Relaxed surfaces of MgHg2CuGaTe5 (C2221)

Miller indices refer to the conventional cell with roughly a = 6.2 Å, b = 31.9 Å, c = 6.2 Å. A slab's termination, or an adsorbate's site, needn't be the most stable one. Unless it was free, the lattice is the bulk crystal's, which may come from another functional.

A (010) slab (2 Cu, 2 Ga, 4 Hg, 2 Mg and 10 Te atoms), relaxed in r2SCAN+rVV10 with the first 10 atoms held:
20
Lattice="6.2545 0 0 0 6.2621 0 0 0 30.1817" pbc="T T F"
Te 4.659 3.184 12.315
Te 1.595 6.209 12.315
Ga 0 1.566 13.681
Cu 3.127 4.697 13.761
Te 4.682 0 15.146
Te 1.572 3.131 15.146
Mg 3.127 1.566 16.826
Mg 0 4.697 16.806
Te 1.555 0 18.485
Te 4.7 3.131 18.485
Hg 0 1.566 8.626
Te 1.862 3.413 8.782
Te 4.392 5.981 8.782
Hg 0 4.697 10.535
Hg 3.127 1.566 10.58
Ga 3.127 4.697 19.932
Cu 0 1.566 19.99
Te 4.413 0.258 21.431
Te 1.842 2.873 21.431
Hg 0 4.697 21.76

A (150) slab (6 Cu, 6 Ga, 12 Hg, 6 Mg and 30 Te atoms), relaxed in r2SCAN+rVV10:
60
Lattice="6.2621 0 0 0 22.3183 0 0 0 25.8207" pbc="T T F"
Te 0.3 0.766 6.8
Te 6.187 5.595 6.875
Te 6.089 10.135 7.3
Te 0.113 14.344 7.274
Te 6.054 18.968 7.305
Hg 1.201 3.227 7.662
Cu 1.206 21.008 7.912
Hg 1.207 7.756 7.958
Ga 1.166 12.136 8.094
Mg 1.203 16.792 8.087
Hg 4.764 0.887 8.839
Hg 4.887 5.457 9.343
Mg 4.724 14.451 9.538
Te 3.15 21.011 9.521
Te 3.247 3.21 9.566
Cu 4.823 9.975 9.554
Te 3.23 12.085 9.637
Ga 4.821 18.973 9.598
Te 3.296 7.888 9.736
Te 3.275 16.77 9.824
Te 6.212 1.146 11.513
Te 0.109 9.95 11.663
Te 0.2 18.811 11.682
Te 0.018 5.699 11.845
Ga 1.656 7.764 11.822
Te 0.063 14.56 11.834
Mg 1.624 12.271 11.934
Cu 1.635 16.652 11.86
Hg 1.654 21.32 11.946
Hg 1.614 3.329 11.974
Hg 4.745 18.99 13.847
Hg 4.785 0.999 13.874
Mg 4.755 10.048 13.887
Cu 4.766 5.666 13.961
Te 3.194 7.759 13.986
Ga 4.787 14.554 13.998
Te 3.149 16.62 13.976
Te 3.331 3.507 14.138
Te 3.24 12.369 14.158
Te 3.081 21.172 14.307
Te 0.144 5.548 15.997
Te 0.165 14.43 16.085
Ga 1.69 3.345 16.223
Te 0.099 10.233 16.184
Te 0.019 1.307 16.3
Mg 1.593 7.867 16.283
Cu 1.692 12.343 16.266
Te 0.115 19.109 16.254
Hg 1.756 16.861 16.477
Hg 1.633 21.431 16.982
Mg 4.334 5.526 17.733
Ga 4.297 10.182 17.727
Cu 4.337 1.311 17.909
Hg 4.338 14.563 17.863
Hg 4.332 19.092 18.158
Te 2.923 3.351 18.516
Te 3.244 7.974 18.547
Te 2.958 12.184 18.52
Te 3.056 16.724 18.945
Te 3.431 21.552 19.021

A (010) slab (2 Cu, 2 Ga, 4 Hg, 2 Mg and 10 Te atoms), relaxed in r2SCAN+rVV10 with the first 8 atoms held:
20
Lattice="6.2545 0 0 0 6.2621 0 0 0 28.5393" pbc="T T F"
Mg 3.127 1.566 11.67
Mg 0 4.697 11.65
Te 1.555 0 13.33
Te 4.7 3.131 13.33
Cu 0 1.566 14.715
Ga 3.127 4.697 14.794
Te 4.723 0.053 16.16
Te 1.532 3.078 16.16
Te 5.213 3.702 7.104
Te 1.041 5.692 7.104
Ga 0 1.566 8.526
Cu 3.127 4.697 8.502
Te 4.596 0.045 9.983
Te 1.658 3.086 9.983
Hg 3.127 1.566 17.936
Hg 0 4.697 17.892
Te 1.266 0.281 19.691
Te 4.989 2.85 19.691
Hg 3.127 4.697 19.869
Hg 0 1.566 23.023

A (101) slab (10 Cu, 10 Ga, 20 Hg, 10 Mg and 50 Te atoms), relaxed in r2SCAN+rVV10:
100
Lattice="8.8506 0 0 0 31.8505 0 0 0 23.2906" pbc="T T F"
Te 7.737 22.054 6.828
Te 7.747 3.54 6.883
Te 3.324 15.826 6.856
Te 7.741 15.92 6.924
Te 3.274 3.498 6.954
Te 7.755 9.649 7.012
Te 3.306 9.655 7.02
Te 3.349 28.305 7.031
Te 3.312 22.188 7.294
Te 7.675 28.395 7.253
Ga 5.506 4.543 7.745
Cu 1.081 4.525 7.771
Cu 5.534 10.627 7.823
Ga 1.102 10.746 7.84
Hg 1.167 17.267 7.763
Hg 5.471 17.287 7.756
Mg 0.923 23.436 7.832
Mg 5.699 23.44 7.824
Hg 1.19 29.743 7.792
Hg 5.343 29.899 7.892
Hg 3.405 1.853 9.25
Hg 3.349 14.362 9.239
Cu 7.741 21.095 9.214
Hg 7.969 2.112 9.273
Mg 3.325 8.119 9.331
Mg 7.72 8.127 9.33
Hg 7.707 14.419 9.26
Cu 3.315 27.158 9.325
Te 1.157 0.156 9.37
Te 5.699 0.253 9.449
Te 1.093 6.441 9.448
Te 5.545 12.588 9.415
Te 1 19.46 9.423
Te 5.633 19.459 9.438
Te 1.128 25.666 9.433
Te 5.488 25.651 9.447
Te 5.525 6.414 9.531
Ga 3.316 20.763 9.488
Ga 7.727 27.098 9.508
Te 1.093 12.645 9.586
Te 3.32 28.524 11.529
Te 3.334 3.533 11.606
Cu 5.533 4.907 11.645
Ga 1.108 5.003 11.645
Te 3.331 9.702 11.644
Te 7.735 9.702 11.647
Cu 1.108 11.085 11.645
Ga 5.533 11.215 11.645
Te 3.307 15.953 11.619
Hg 1.108 17.706 11.645
Hg 5.533 17.671 11.645
Te 7.753 22.264 11.562
Mg 1.108 23.992 11.645
Mg 5.533 23.964 11.645
Hg 1.108 30.312 11.645
Hg 5.533 30.308 11.645
Te 7.732 3.533 11.685
Te 7.759 15.953 11.672
Te 3.313 22.264 11.729
Te 7.746 28.524 11.761
Te 1.122 12.645 13.705
Te 5.367 0.253 13.842
Te 1.122 6.441 13.843
Te 5.541 6.414 13.759
Ga 7.75 20.763 13.803
Te 5.578 25.651 13.843
Ga 3.339 27.098 13.783
Te 1.058 0.156 13.92
Te 5.521 12.588 13.876
Te 1.215 19.46 13.868
Te 5.432 19.459 13.853
Te 1.087 25.666 13.858
Hg 7.661 1.853 14.041
Hg 3.097 2.112 14.017
Mg 3.346 8.127 13.961
Mg 7.74 8.119 13.96
Hg 3.359 14.419 14.031
Cu 7.751 27.158 13.965
Hg 7.717 14.362 14.052
Cu 3.325 21.095 14.077
Hg 5.723 29.899 15.399
Cu 1.135 4.525 15.52
Ga 5.56 4.543 15.546
Cu 5.532 10.627 15.467
Ga 1.113 10.746 15.451
Hg 1.048 17.267 15.528
Hg 5.595 17.287 15.534
Mg 1.293 23.436 15.459
Mg 5.367 23.44 15.467
Hg 1.025 29.743 15.499
Te 7.754 22.188 15.997
Te 3.391 28.395 16.038
Te 7.792 3.498 16.337
Te 3.311 9.649 16.279
Te 7.76 9.655 16.271
Te 7.717 28.305 16.259
Te 3.319 3.54 16.408
Te 7.742 15.826 16.435
Te 3.325 15.92 16.366
Te 3.329 22.054 16.462
